Relaxed point defects in TbBiO2Cl2 (P4/nmm)

Each is one defect in a periodic cell, named by the atoms that it adds and removes. Nearby atoms may have rearranged, and its site needn't be the most stable one. Unless it was free, the lattice is the bulk crystal's, which may come from another functional.

Tb in place of one O atom (Bi16Cl32O31Tb17, charge -2, atomic moments summing to 0.7 μB), loosely relaxed in r2SCAN+rVV10:
96
Lattice="7.7851 7.7851 0 -7.7851 7.7851 0 0 0 13.961" pbc="T T T"
Cl -1.144 2.956 0.709
Cl -0.783 6.807 0.695
Cl 6.68 6.773 0.729
Cl -0.891 10.687 0.729
Cl 2.917 6.86 0.755
Cl -4.97 6.992 0.802
Cl -4.883 10.517 0.798
Cl 2.953 10.677 0.755
Tb 0.557 0.989 1.64
Tb -2.968 4.859 2.048
Tb -2.758 8.804 1.998
Tb 4.819 4.895 2.084
Tb 0.983 8.772 2.098
Tb 4.707 8.771 2.12
Tb 1.018 4.724 2.24
Tb 1.054 12.901 2.29
O -2.685 6.823 2.835
O 0.944 2.629 3.004
O -2.738 10.745 2.986
O -6.848 7.213 3.118
O 1.012 10.786 3.127
O -1.022 4.759 3.243
O -4.806 4.867 3.199
O 2.946 4.941 3.159
O 0.965 6.787 3.162
O 4.783 6.842 3.243
O 6.655 8.789 3.156
O 4.772 10.708 3.249
O -0.989 12.797 3.243
O -0.909 8.791 3.277
O 2.846 8.769 3.27
Bi -1.232 2.98 4.52
Bi 2.801 6.72 4.46
Bi -1.029 6.838 4.484
Bi 6.598 6.831 4.494
Tb -6.329 8.912 4.5
Bi -0.929 10.746 4.508
Bi 2.815 10.822 4.465
Bi -3.982 7.251 4.915
Bi -3.809 10.308 5.067
Cl 0.975 4.66 5.705
Cl 0.965 12.787 5.73
Cl 0.928 8.797 5.879
Cl 4.787 8.785 5.885
Cl -2.821 4.536 6.023
Cl 4.949 5.272 5.997
Cl 0.324 0.892 6.639
Cl -2.301 8.611 6.954
Cl -0.752 6.488 8.14
Cl 2.855 6.792 8.086
Cl -4.839 10.641 8.123
Cl 2.858 10.71 8.086
Cl -0.85 10.947 8.125
Cl -4.878 6.808 8.152
Cl -1.032 3 8.262
Cl -1.062 14.464 8.284
Bi 0.979 4.842 9.43
Bi -2.913 4.851 9.437
Bi 0.979 8.735 9.391
Bi 4.839 8.739 9.397
Bi 0.965 12.631 9.419
Bi -6.8 8.735 9.523
Bi -2.952 8.745 9.532
Bi -2.914 12.627 9.454
O 2.902 8.745 10.633
O 0.971 2.889 10.726
O -0.971 4.854 10.728
O 2.931 4.853 10.719
O -2.907 6.765 10.71
O 0.985 6.789 10.681
O 4.828 6.802 10.674
O -0.935 8.74 10.657
O 6.755 8.739 10.652
O -2.91 10.719 10.744
O 0.975 10.698 10.664
O 4.832 10.691 10.673
O -0.983 12.625 10.732
O 2.922 12.629 10.698
O 0.961 14.58 10.727
O -4.914 8.74 10.802
Tb -1.004 2.903 11.763
Tb 2.919 2.937 11.841
Tb -4.868 6.757 11.824
Tb -0.948 6.804 11.804
Tb 2.908 6.802 11.804
Tb 6.774 6.791 11.771
Tb -0.946 10.677 11.812
Tb 2.901 10.688 11.792
Cl 0.815 0.971 12.947
Cl 4.837 8.74 13.038
Cl 1.031 8.784 13.034
Cl 1.032 4.768 13.137
Cl 4.811 4.821 13.125
Cl -2.978 4.945 13.112
Cl -2.848 8.71 13.071
Cl 1.006 12.681 13.14

Tb in place of one Cl atom (Bi16Cl31O32Tb17, charge +2), loosely relaxed in r2SCAN+rVV10:
96
Lattice="7.7851 7.7851 0 -7.7851 7.7851 0 0 0 13.961" pbc="T T T"
Cl 2.948 2.95 0.802
Cl -1 2.952 0.802
Cl -4.838 6.786 0.802
Cl -0.965 6.821 0.823
Cl 2.912 6.82 0.823
Cl 6.785 6.783 0.801
Cl -0.966 10.699 0.823
Cl 2.912 10.7 0.823
Tb 0.973 0.975 2.065
Tb 0.974 4.913 2.123
Tb -2.871 8.759 2.121
Tb 4.819 8.76 2.122
Tb 0.974 12.606 2.123
Tb -2.919 4.868 2.153
Tb 4.865 4.866 2.153
Tb 0.974 8.76 2.174
O 0.974 2.928 3.168
O -4.856 8.76 3.165
O 6.804 8.76 3.164
O 0.975 14.592 3.169
O -0.967 4.877 3.262
O 2.915 4.878 3.261
O -2.908 6.819 3.259
O 0.974 6.818 3.294
O 4.857 6.819 3.26
O -0.968 8.76 3.295
O 2.915 8.76 3.294
O -2.908 10.7 3.259
O 0.973 10.702 3.295
O 4.857 10.701 3.26
O -0.968 12.643 3.262
O 2.915 12.642 3.261
Bi -0.947 2.893 4.428
Bi 2.893 2.891 4.428
Bi -4.892 6.843 4.428
Bi 6.836 6.839 4.427
Bi -0.978 6.809 4.539
Bi 2.923 6.808 4.54
Bi -0.978 10.711 4.539
Bi 2.926 10.711 4.54
Cl 0.975 4.836 5.877
Cl -2.916 4.865 5.897
Cl 4.868 4.869 5.897
Cl -2.947 8.761 5.876
Cl 0.974 8.76 5.906
Cl 4.894 8.76 5.875
Cl 0.974 12.686 5.877
Tb -6.806 8.756 6.957
Cl -0.804 2.752 7.937
Cl 2.754 2.754 7.938
Cl -5.03 6.979 7.941
Cl 6.979 6.981 7.939
Cl -0.96 6.828 8.068
Cl 2.905 6.827 8.068
Cl -0.959 10.693 8.068
Cl 2.903 10.694 8.068
Bi 0.973 8.759 9.325
Bi -2.919 4.867 9.426
Bi 0.973 4.914 9.436
Bi 4.867 4.868 9.427
Bi -2.872 8.76 9.436
Bi 4.818 8.76 9.435
Bi 0.973 12.604 9.435
Bi 0.972 0.975 9.908
O -2.912 2.94 10.638
O -4.847 4.875 10.638
O -0.993 4.86 10.638
O 2.938 4.86 10.637
O -2.927 6.795 10.638
O 0.973 6.807 10.64
O 4.873 6.795 10.638
O -0.979 8.76 10.64
O 2.925 8.76 10.64
O -2.927 10.725 10.638
O 0.973 10.712 10.64
O -0.992 12.66 10.639
O 0.973 3.004 10.818
O -4.784 8.76 10.818
O 6.727 8.76 10.817
O 0.973 14.517 10.818
Tb -0.964 6.822 11.789
Tb 2.91 6.822 11.789
Tb -0.964 10.697 11.789
Tb 2.911 10.697 11.789
Tb -1.024 2.972 11.885
Tb 2.969 2.971 11.885
Tb -4.816 6.764 11.885
Tb 6.762 6.763 11.885
Cl 0.971 0.975 13.13
Cl -2.92 4.868 13.074
Cl 0.973 4.925 13.097
Cl 4.865 4.867 13.074
Cl -2.861 8.76 13.096
Cl 0.974 8.76 13.056
Cl 4.809 8.76 13.099
Cl 0.973 12.594 13.097

Tb in place of one Cl atom (Bi16Cl31O32Tb17, charge +4), loosely relaxed in r2SCAN+rVV10:
96
Lattice="7.7851 7.7851 0 -7.7851 7.7851 0 0 0 13.961" pbc="T T T"
Cl -0.953 6.819 0.828
Cl 2.955 6.811 0.845
Cl -0.952 10.701 0.828
Cl 2.955 10.708 0.846
Cl -0.952 2.922 0.85
Cl -4.841 6.802 0.855
Cl -4.841 10.718 0.855
Cl -0.951 14.597 0.85
Tb -2.889 4.88 2.075
Tb 1.03 4.887 2.119
Tb -2.89 8.76 2.14
Tb 1.035 8.76 2.132
Tb -2.889 12.639 2.075
Tb 1.03 12.632 2.119
Tb -6.766 8.76 2.161
Tb 4.944 8.76 2.177
O -0.942 4.911 3.229
O -2.884 6.802 3.246
O -2.884 10.717 3.246
O -0.942 12.608 3.229
O -2.843 2.945 3.276
O 1.013 2.94 3.289
O -4.81 4.829 3.261
O 2.976 4.906 3.261
O -6.773 6.794 3.289
O 1.028 6.826 3.279
O 4.943 6.79 3.275
O -4.852 8.76 3.326
O -0.932 8.76 3.253
O 3.002 8.76 3.296
O 1.028 10.693 3.279
O -0.878 0.975 3.364
Bi -0.975 3.09 4.41
Bi -0.975 14.429 4.41
Bi -4.729 6.739 4.471
Bi 2.911 6.805 4.533
Bi -0.914 6.87 4.547
Bi -0.914 10.65 4.547
Bi 2.911 10.714 4.533
Bi -4.728 10.78 4.471
Cl 0.97 5.014 5.846
Cl 0.97 12.506 5.846
Cl -2.887 4.898 5.901
Cl -2.869 8.76 5.873
Cl 0.992 8.76 5.881
Cl -2.886 12.623 5.9
Cl 5.252 8.759 6.018
Tb 0.166 0.974 6.86
Cl 2.277 2.587 7.527
Cl -5.507 7.145 7.53
Cl -0.997 2.936 8.056
Cl -0.967 6.845 8.08
Cl 6.788 6.797 8.057
Cl 2.928 6.855 8.074
Cl -0.967 10.675 8.08
Cl 2.928 10.664 8.074
Bi 0.95 4.933 9.444
Bi -2.846 8.759 9.406
Bi 0.973 8.759 9.368
Bi 0.95 12.586 9.444
Bi -2.944 4.857 9.465
Bi 4.842 4.877 9.465
Bi 4.768 8.759 9.493
Bi 0.962 0.974 9.775
O -2.956 6.826 10.633
O -1.001 8.759 10.638
O -2.956 10.693 10.633
O -2.933 2.948 10.686
O 2.908 4.845 10.653
O -4.877 4.889 10.654
O -0.998 4.864 10.656
O 0.96 6.81 10.664
O 4.852 6.786 10.686
O -4.872 8.76 10.713
O 2.904 8.759 10.696
O 0.96 10.709 10.664
O -0.998 12.655 10.656
O 0.965 2.951 10.757
O 6.766 8.76 10.804
O 0.965 14.569 10.757
Tb -0.989 6.822 11.8
Tb 2.893 6.807 11.83
Tb -0.989 10.697 11.8
Tb 2.893 10.712 11.831
Tb -1.01 2.946 11.882
Tb 2.935 2.942 11.872
Tb -4.85 6.792 11.872
Tb 6.775 6.788 11.882
Cl -2.915 4.885 13.087
Cl 0.983 4.887 13.106
Cl -6.778 8.76 13.139
Cl -2.915 8.76 13.093
Cl 0.973 8.759 13.084
Cl 4.847 8.76 13.129
Cl -2.915 12.634 13.087
Cl 0.983 12.632 13.106

Tb in place of one Cl atom (Bi16Cl31O32Tb17, charge -2), loosely relaxed in r2SCAN+rVV10:
96
Lattice="7.7851 7.7851 0 -7.7851 7.7851 0 0 0 13.961" pbc="T T T"
Cl 2.908 6.874 0.745
Cl -0.981 2.931 0.772
Cl -4.84 6.806 0.81
Cl -0.913 6.821 0.759
Cl 6.796 6.798 0.773
Cl 2.917 10.645 0.754
Cl -4.848 10.709 0.805
Cl -0.911 10.691 0.758
Tb 1 4.926 2.111
Tb 4.869 8.75 2.133
Tb -6.8 8.762 2.086
Tb 0.993 12.58 2.112
Tb -2.95 4.907 2.203
Tb -2.957 8.755 2.211
Tb 0.968 8.756 2.163
Tb -2.93 12.622 2.201
O 0.958 14.555 3.144
O -0.932 0.973 3.219
O -2.888 2.886 3.25
O 0.956 2.956 3.161
O -0.939 4.886 3.239
O 2.899 5.028 3.156
O -2.787 6.82 3.184
O 4.859 6.847 3.229
O -2.799 10.693 3.18
O 2.898 12.478 3.171
O -0.93 12.611 3.233
O 0.953 6.841 3.275
O -4.932 8.758 3.278
O -0.958 8.759 3.277
O 2.933 8.764 3.25
O 0.959 10.666 3.28
Bi -0.924 2.955 4.44
Bi -1.037 6.828 4.493
Bi 2.936 6.764 4.461
Bi -1.045 10.706 4.49
Bi 2.908 10.742 4.478
Bi -0.872 14.599 4.486
Bi 2.558 2.682 4.807
Bi -5.303 7.068 4.839
Cl -2.855 4.79 5.889
Cl 1.001 4.907 5.905
Cl 4.921 4.936 5.904
Cl -2.956 8.772 5.886
Cl 0.978 8.756 5.937
Cl 1.008 12.564 5.907
Cl 5.267 8.755 6.044
Tb 0.515 1.036 6.832
Cl 2.729 2.787 8.023
Cl -5.061 6.971 8.013
Cl -0.915 2.954 8.09
Cl -0.966 6.837 8.081
Cl 2.932 6.858 8.081
Cl -0.964 10.682 8.084
Cl 2.937 10.658 8.081
Cl -0.887 14.583 8.074
Bi 0.966 8.761 9.342
Bi -2.921 4.878 9.41
Bi 0.982 4.907 9.435
Bi -2.89 8.762 9.423
Bi 4.819 8.758 9.447
Bi -2.917 12.645 9.405
Bi 0.977 12.614 9.43
Bi -6.795 8.756 9.831
O -2.922 2.956 10.645
O -4.835 4.864 10.646
O -1.005 4.882 10.649
O 2.95 4.873 10.644
O -2.916 6.787 10.642
O 4.864 6.778 10.645
O -0.981 8.76 10.646
O -2.915 10.734 10.639
O -1.002 12.64 10.646
O 0.976 6.82 10.657
O 2.927 8.759 10.655
O 0.977 10.701 10.656
O 0.974 3.083 10.778
O -4.676 8.76 10.792
O 6.675 8.759 10.775
O 0.975 14.431 10.778
Tb -1.007 2.961 11.835
Tb -4.825 6.779 11.846
Tb -0.97 6.824 11.79
Tb 2.918 6.817 11.792
Tb -4.825 10.742 11.843
Tb -0.969 10.696 11.787
Tb 2.918 10.703 11.79
Tb -1.006 14.559 11.836
Cl 0.971 8.762 13.02
Cl -2.924 4.875 13.088
Cl 1 4.907 13.095
Cl -6.794 8.752 13.129
Cl -2.855 8.76 13.121
Cl 4.842 8.76 13.079
Cl -2.923 12.64 13.085
Cl 1.002 12.611 13.098

Tb in place of one Cl atom (Bi16Cl31O32Tb17, charge -4), loosely relaxed in r2SCAN+rVV10:
96
Lattice="7.7851 7.7851 0 -7.7851 7.7851 0 0 0 13.961" pbc="T T T"
Cl -0.934 6.852 0.714
Cl 2.874 6.856 0.712
Cl -0.937 10.664 0.714
Cl 2.879 10.662 0.713
Cl -0.995 2.937 0.779
Cl 2.936 2.938 0.784
Cl -4.851 6.797 0.785
Cl 6.793 6.798 0.781
Tb 0.971 0.973 2.106
Tb 0.971 4.89 2.15
Tb 0.967 8.761 2.144
Tb 4.839 8.76 2.148
Tb -2.922 4.867 2.228
Tb 4.862 4.866 2.227
Tb -2.906 8.76 2.157
Tb 0.971 12.633 2.152
O -0.968 0.975 3.21
O 0.968 2.912 3.209
O -0.937 4.961 3.182
O 2.879 4.972 3.173
O -6.816 6.823 3.213
O -2.816 6.847 3.175
O 0.968 6.846 3.243
O 4.762 6.852 3.176
O -4.882 8.76 3.218
O -0.947 8.761 3.243
O 2.885 8.762 3.24
O -2.822 10.671 3.179
O 0.969 10.675 3.244
O 4.77 10.667 3.184
O 2.882 12.542 3.169
O -0.94 12.551 3.175
Bi -1.017 6.774 4.442
Bi 2.956 6.773 4.438
Bi -1.018 10.748 4.442
Bi 2.955 10.746 4.439
Bi -0.744 2.688 4.724
Bi 2.663 2.675 4.749
Bi 7.045 7.054 4.733
Bi -5.12 7.062 4.755
Cl -2.912 4.859 5.938
Cl 0.969 4.874 5.906
Cl 4.865 4.872 5.937
Cl -2.914 8.759 5.905
Cl 4.862 8.759 5.907
Cl 0.968 12.644 5.905
Cl 0.971 8.761 5.954
Tb 0.959 0.98 6.945
Cl 2.822 2.831 8.047
Cl -4.968 6.908 8.046
Cl -0.888 2.834 8.052
Cl -0.961 6.832 8.094
Cl 2.901 6.832 8.095
Cl 6.9 6.903 8.051
Cl -0.961 10.688 8.095
Cl 2.901 10.688 8.095
Bi 0.97 8.759 9.322
Bi -2.921 4.867 9.395
Bi 0.97 4.906 9.422
Bi 4.863 4.865 9.396
Bi -2.881 8.76 9.421
Bi 4.823 8.76 9.424
Bi 0.97 12.611 9.424
Bi 0.97 0.975 9.965
O -2.929 2.955 10.64
O -4.833 4.862 10.64
O -1.011 4.873 10.641
O 2.951 4.872 10.641
O -2.916 6.78 10.639
O 0.971 6.812 10.645
O 4.856 6.778 10.639
O -0.978 8.759 10.644
O 2.918 8.759 10.644
O -2.916 10.739 10.641
O 0.971 10.706 10.645
O -1.012 12.646 10.642
O 0.971 3.121 10.79
O -4.666 8.759 10.79
O 6.607 8.759 10.793
O 0.971 14.397 10.791
Tb -1.017 2.961 11.843
Tb 2.958 2.961 11.844
Tb -4.827 6.773 11.845
Tb -0.972 6.818 11.781
Tb 2.912 6.817 11.782
Tb 6.768 6.773 11.844
Tb -0.971 10.701 11.781
Tb 2.912 10.701 11.782
Cl 0.968 8.76 12.99
Cl -2.923 4.869 13.081
Cl 0.971 4.907 13.092
Cl 4.863 4.867 13.082
Cl -2.882 8.757 13.093
Cl 4.82 8.757 13.09
Cl 0.972 12.609 13.094
Cl 0.975 0.975 13.211

Tb in place of one Cl atom (Bi16Cl31O32Tb17, charge +3, atomic moments summing to 0.6 μB), loosely relaxed in r2SCAN+rVV10:
96
Lattice="7.7851 7.7851 0 -7.7851 7.7851 0 0 0 13.961" pbc="T T T"
Cl -0.994 2.944 0.821
Cl 2.941 2.943 0.822
Cl -4.844 6.793 0.821
Cl -0.971 6.815 0.834
Cl 2.918 6.815 0.834
Cl 6.792 6.792 0.821
Cl -0.971 10.705 0.834
Cl 2.918 10.705 0.834
Tb 0.974 0.975 2.111
Tb -2.919 4.867 2.107
Tb 0.974 4.893 2.13
Tb 4.866 4.867 2.107
Tb -2.893 8.76 2.129
Tb 4.84 8.76 2.129
Tb 0.974 12.627 2.13
Tb 0.974 8.76 2.158
O -0.976 0.975 3.226
O 0.974 2.924 3.229
O -6.811 6.81 3.228
O -4.861 8.76 3.228
O -2.925 2.929 3.257
O -4.857 4.86 3.257
O -0.981 4.874 3.257
O 2.928 4.874 3.257
O -2.912 6.805 3.256
O 0.974 6.814 3.289
O 4.86 6.806 3.256
O -0.972 8.76 3.289
O 2.919 8.76 3.289
O -2.912 10.715 3.257
O 0.974 10.706 3.289
O -0.981 12.646 3.257
Bi -1.011 2.959 4.424
Bi 2.959 2.96 4.424
Bi -4.826 6.775 4.423
Bi 6.774 6.776 4.424
Bi -0.961 6.825 4.545
Bi 2.909 6.825 4.545
Bi -0.961 10.695 4.546
Bi 2.909 10.694 4.545
Cl -2.918 4.867 5.896
Cl 0.974 4.86 5.87
Cl 4.867 4.868 5.896
Cl -2.925 8.76 5.869
Cl 0.974 8.76 5.894
Cl 4.872 8.76 5.869
Cl 0.974 12.661 5.87
Tb -6.811 8.758 6.927
Cl -0.791 2.738 7.89
Cl 2.737 2.738 7.89
Cl -5.047 6.995 7.892
Cl 6.993 6.996 7.892
Cl -0.959 6.829 8.064
Cl 2.904 6.829 8.064
Cl -0.959 10.691 8.064
Cl 2.904 10.692 8.064
Bi 0.973 8.76 9.335
Bi -2.92 4.867 9.435
Bi 0.973 4.921 9.433
Bi 4.866 4.867 9.435
Bi -2.865 8.76 9.434
Bi 4.812 8.76 9.434
Bi 0.973 12.598 9.433
Bi 0.973 0.975 9.882
O -2.909 2.935 10.638
O -4.852 4.878 10.638
O -0.988 4.857 10.638
O 2.933 4.856 10.637
O -2.93 6.799 10.638
O 0.973 6.806 10.64
O 4.876 6.799 10.638
O -0.98 8.76 10.64
O 2.926 8.76 10.64
O -2.93 10.72 10.638
O 0.973 10.713 10.641
O -0.988 12.663 10.638
O 0.973 2.977 10.807
O -4.811 8.76 10.807
O 6.756 8.76 10.807
O 0.973 14.543 10.807
Tb -0.965 6.822 11.79
Tb 2.911 6.822 11.79
Tb -0.965 10.698 11.79
Tb 2.911 10.698 11.79
Tb -1.017 2.965 11.885
Tb 2.963 2.965 11.885
Tb -4.822 6.77 11.885
Tb 6.768 6.769 11.885
Cl 0.973 0.975 13.142
Cl -2.919 4.868 13.075
Cl 0.973 4.915 13.101
Cl 4.865 4.867 13.075
Cl -2.872 8.76 13.1
Cl 0.973 8.76 13.064
Cl 4.819 8.76 13.101
Cl 0.973 12.605 13.101

Tb in place of one Cl atom (Bi16Cl31O32Tb17, charge +1, atomic moments summing to 0.8 μB), loosely relaxed in r2SCAN+rVV10:
96
Lattice="7.7851 7.7851 0 -7.7851 7.7851 0 0 0 13.961" pbc="T T T"
Cl -1.003 2.954 0.798
Cl 2.951 2.955 0.798
Cl -4.834 6.78 0.798
Cl -0.964 6.821 0.821
Cl 2.91 6.82 0.822
Cl -0.964 10.699 0.821
Cl 2.91 10.7 0.822
Cl -1.003 14.566 0.798
Tb 0.973 0.975 2.049
Tb 0.974 4.911 2.126
Tb -2.865 8.76 2.116
Tb 4.812 8.76 2.118
Tb 0.973 12.609 2.126
Tb -2.918 4.867 2.168
Tb 4.866 4.867 2.168
Tb 0.974 8.76 2.172
O -4.852 8.76 3.146
O 6.801 8.76 3.148
O 0.973 2.921 3.164
O -6.812 6.813 3.164
O -0.964 4.879 3.262
O 2.911 4.878 3.263
O -2.902 6.824 3.259
O 0.974 6.818 3.289
O 4.85 6.824 3.259
O -0.964 8.76 3.289
O 2.911 8.76 3.289
O -2.902 10.696 3.259
O 0.974 10.702 3.289
O 4.85 10.696 3.259
O -0.964 12.641 3.262
O 2.911 12.642 3.263
Bi -0.93 2.863 4.446
Bi -4.908 6.872 4.445
Bi 6.854 6.87 4.445
Bi -4.909 10.647 4.445
Bi -0.98 6.805 4.532
Bi 2.926 6.804 4.532
Bi -0.98 10.714 4.531
Bi 2.927 10.715 4.531
Cl 0.974 4.821 5.867
Cl -2.921 4.871 5.887
Cl 4.865 4.865 5.887
Cl -2.938 8.76 5.864
Cl 0.975 8.76 5.9
Cl 4.888 8.76 5.865
Cl 0.974 12.7 5.867
Tb -6.811 8.757 6.985
Cl -0.828 2.772 7.962
Cl -5.01 6.962 7.964
Cl 6.956 6.962 7.962
Cl -5.011 10.557 7.963
Cl -0.957 6.829 8.065
Cl 2.903 6.829 8.065
Cl -0.957 10.691 8.065
Cl 2.903 10.691 8.065
Bi 0.973 8.76 9.333
Bi -2.919 4.867 9.416
Bi 0.973 4.91 9.436
Bi 4.866 4.868 9.416
Bi -2.875 8.76 9.436
Bi 4.822 8.76 9.436
Bi 0.973 12.609 9.436
Bi 0.974 0.974 9.944
O -2.92 2.948 10.635
O -4.838 4.867 10.635
O -1 4.867 10.634
O 2.947 4.868 10.634
O -2.918 6.786 10.635
O 0.973 6.809 10.644
O 4.865 6.787 10.635
O -0.976 8.76 10.644
O 2.923 8.76 10.644
O -2.918 10.733 10.635
O 0.973 10.71 10.644
O -1 12.652 10.635
O 0.973 3.061 10.813
O -4.725 8.76 10.814
O 6.671 8.76 10.815
O 0.973 14.458 10.814
Tb -0.965 6.821 11.786
Tb 2.911 6.821 11.786
Tb -0.965 10.698 11.786
Tb 2.911 10.698 11.786
Tb -1.022 2.97 11.866
Tb 2.969 2.971 11.866
Tb -4.816 6.764 11.865
Tb 6.763 6.764 11.865
Cl -2.919 4.867 13.077
Cl 0.973 4.933 13.109
Cl 4.866 4.868 13.077
Cl -2.853 8.76 13.109
Cl 0.974 8.76 13.062
Cl 4.8 8.76 13.11
Cl 0.973 12.586 13.109
Cl 0.973 0.975 13.152

Tb in place of one Cl atom (Bi16Cl31O32Tb17, charge -1, atomic moments summing to 0.8 μB), loosely relaxed in r2SCAN+rVV10:
96
Lattice="7.7851 7.7851 0 -7.7851 7.7851 0 0 0 13.961" pbc="T T T"
Cl -0.989 2.927 0.777
Cl -4.85 6.802 0.812
Cl -0.912 6.832 0.758
Cl 6.798 6.799 0.786
Cl 2.917 6.863 0.761
Cl 2.916 10.648 0.756
Cl -4.843 10.716 0.806
Cl -0.921 10.69 0.765
Tb 0.968 0.966 2.085
Tb 0.991 4.94 2.102
Tb 4.872 8.755 2.149
Tb 0.99 12.58 2.115
Tb -2.955 4.905 2.194
Tb -2.95 8.757 2.195
Tb 0.969 8.761 2.165
Tb -2.953 12.61 2.202
O 0.95 2.963 3.138
O -0.93 0.97 3.241
O -0.944 4.894 3.234
O 2.888 5.018 3.186
O -2.8 6.824 3.18
O -2.816 10.69 3.2
O 2.894 12.482 3.173
O -0.95 12.62 3.246
O 0.948 14.552 3.162
O 0.951 6.846 3.281
O 4.884 6.834 3.259
O -4.934 8.758 3.262
O -0.963 8.761 3.279
O 2.934 8.759 3.259
O 0.949 10.671 3.287
O 4.89 10.678 3.252
Bi -0.928 2.968 4.444
Bi -1.049 6.826 4.493
Bi 2.903 6.773 4.484
Bi -1.047 10.687 4.5
Bi 2.91 10.747 4.483
Bi -0.928 14.551 4.459
Bi 2.551 2.707 4.738
Bi -5.261 7.042 4.794
Cl -2.848 4.789 5.907
Cl 1.002 4.929 5.907
Cl 4.922 4.935 5.913
Cl -2.982 8.759 5.891
Cl 0.974 8.758 5.943
Cl 1.006 12.584 5.906
Cl 5.287 8.762 6.04
Tb 0.607 1.049 6.82
Cl 2.691 2.755 7.986
Cl -5.08 6.982 8
Cl -0.882 2.928 8.089
Cl -0.967 6.836 8.085
Cl 2.944 6.858 8.08
Cl -0.962 10.686 8.083
Cl 2.943 10.665 8.081
Cl -0.86 14.612 8.066
Bi 0.975 8.761 9.334
Bi -2.916 4.873 9.412
Bi 0.983 4.902 9.44
Bi -2.888 8.758 9.422
Bi 4.826 8.759 9.446
Bi 0.983 12.619 9.432
Bi -2.908 12.653 9.408
Bi -6.793 8.749 9.83
O -2.914 2.951 10.647
O -4.836 4.868 10.646
O -0.994 4.876 10.649
O 2.95 4.867 10.641
O -2.918 6.796 10.64
O 4.873 6.783 10.644
O -0.982 8.76 10.637
O 2.935 8.759 10.648
O -2.919 10.726 10.634
O 0.979 10.702 10.649
O -0.992 12.646 10.644
O 0.98 6.818 10.651
O 0.98 3.043 10.786
O -4.731 8.759 10.789
O 6.71 8.757 10.789
O 0.98 14.472 10.789
Tb -0.963 6.827 11.787
Tb 2.92 6.819 11.789
Tb -0.965 10.694 11.784
Tb 2.919 10.7 11.79
Tb -1.007 2.961 11.852
Tb -4.815 6.772 11.862
Tb -4.817 10.747 11.857
Tb -1.009 14.556 11.857
Cl 0.977 8.761 13.016
Cl -2.919 4.878 13.083
Cl 0.999 4.906 13.087
Cl -6.794 8.756 13.117
Cl -2.865 8.758 13.105
Cl 4.84 8.753 13.078
Cl -2.916 12.643 13.079
Cl 0.995 12.61 13.09

Tb in place of one Cl atom (Bi16Cl31O32Tb17, charge -3, atomic moments summing to 0.7 μB), loosely relaxed in r2SCAN+rVV10:
96
Lattice="7.7851 7.7851 0 -7.7851 7.7851 0 0 0 13.961" pbc="T T T"
Cl -0.917 6.825 0.745
Cl 2.9 6.87 0.73
Cl 2.907 10.65 0.734
Cl -0.917 10.691 0.744
Cl -0.992 2.933 0.764
Cl -4.839 6.806 0.796
Cl 6.789 6.8 0.763
Cl -4.844 10.712 0.792
Tb 0.973 0.975 2.08
Tb 0.994 4.925 2.112
Tb 4.863 8.755 2.138
Tb 0.993 12.59 2.114
Tb -2.942 4.9 2.214
Tb -2.967 8.758 2.213
Tb 0.966 8.759 2.156
Tb -2.934 12.622 2.211
O 0.953 2.952 3.139
O 0.955 14.565 3.129
O -0.941 0.975 3.225
O -0.931 4.908 3.227
O 2.89 5.017 3.157
O -2.8 6.826 3.184
O 4.834 6.847 3.208
O 2.923 8.763 3.243
O -2.807 10.69 3.183
O 4.856 10.67 3.225
O 2.892 12.492 3.163
O -0.928 12.599 3.22
O 0.962 6.849 3.264
O -4.942 8.761 3.26
O -0.958 8.759 3.261
O 0.965 10.666 3.267
Bi 2.936 6.762 4.45
Bi -0.87 2.925 4.487
Bi -1.037 6.821 4.485
Bi -1.041 10.706 4.483
Bi 2.924 10.748 4.457
Bi -0.841 14.613 4.509
Bi 2.516 2.641 4.845
Bi -5.301 7.106 4.867
Cl -2.86 4.81 5.905
Cl 4.918 4.919 5.911
Cl 0.981 4.97 5.911
Cl -2.879 8.766 5.91
Cl 0.979 8.758 5.938
Cl 0.98 12.529 5.914
Cl 5.285 8.757 6.047
Tb 0.568 0.993 6.844
Cl 2.726 2.787 8.017
Cl -5.062 6.954 8.013
Cl -0.9 2.961 8.102
Cl -0.958 6.835 8.1
Cl 2.94 6.86 8.09
Cl -0.958 10.686 8.102
Cl 2.943 10.658 8.089
Cl -0.892 14.563 8.1
Bi 0.974 8.76 9.346
Bi -2.918 4.875 9.406
Bi 0.979 4.906 9.432
Bi -2.884 8.761 9.417
Bi 4.827 8.759 9.448
Bi -2.917 12.646 9.404
Bi 0.977 12.613 9.431
Bi -6.807 8.759 9.856
O -2.921 2.955 10.648
O -4.832 4.864 10.646
O 2.953 4.871 10.646
O -2.915 6.789 10.638
O 4.865 6.779 10.648
O -0.982 8.76 10.645
O -2.915 10.732 10.637
O -1.004 4.883 10.651
O 0.978 6.823 10.66
O 2.929 8.76 10.656
O 0.978 10.697 10.66
O -1.004 12.637 10.651
O 0.973 3.091 10.78
O -4.672 8.76 10.781
O 6.667 8.76 10.789
O 0.974 14.427 10.78
Tb -1.008 2.965 11.839
Tb -4.824 6.781 11.839
Tb -0.971 6.824 11.787
Tb 2.919 6.815 11.789
Tb -4.824 10.738 11.838
Tb -0.97 10.696 11.786
Tb 2.92 10.705 11.789
Tb -1.007 14.555 11.839
Cl 0.967 8.761 13.015
Cl -2.924 4.878 13.083
Cl 0.995 4.904 13.092
Cl -6.794 8.756 13.144
Cl -2.859 8.76 13.112
Cl 4.835 8.76 13.079
Cl -2.925 12.64 13.082
Cl 0.997 12.615 13.094
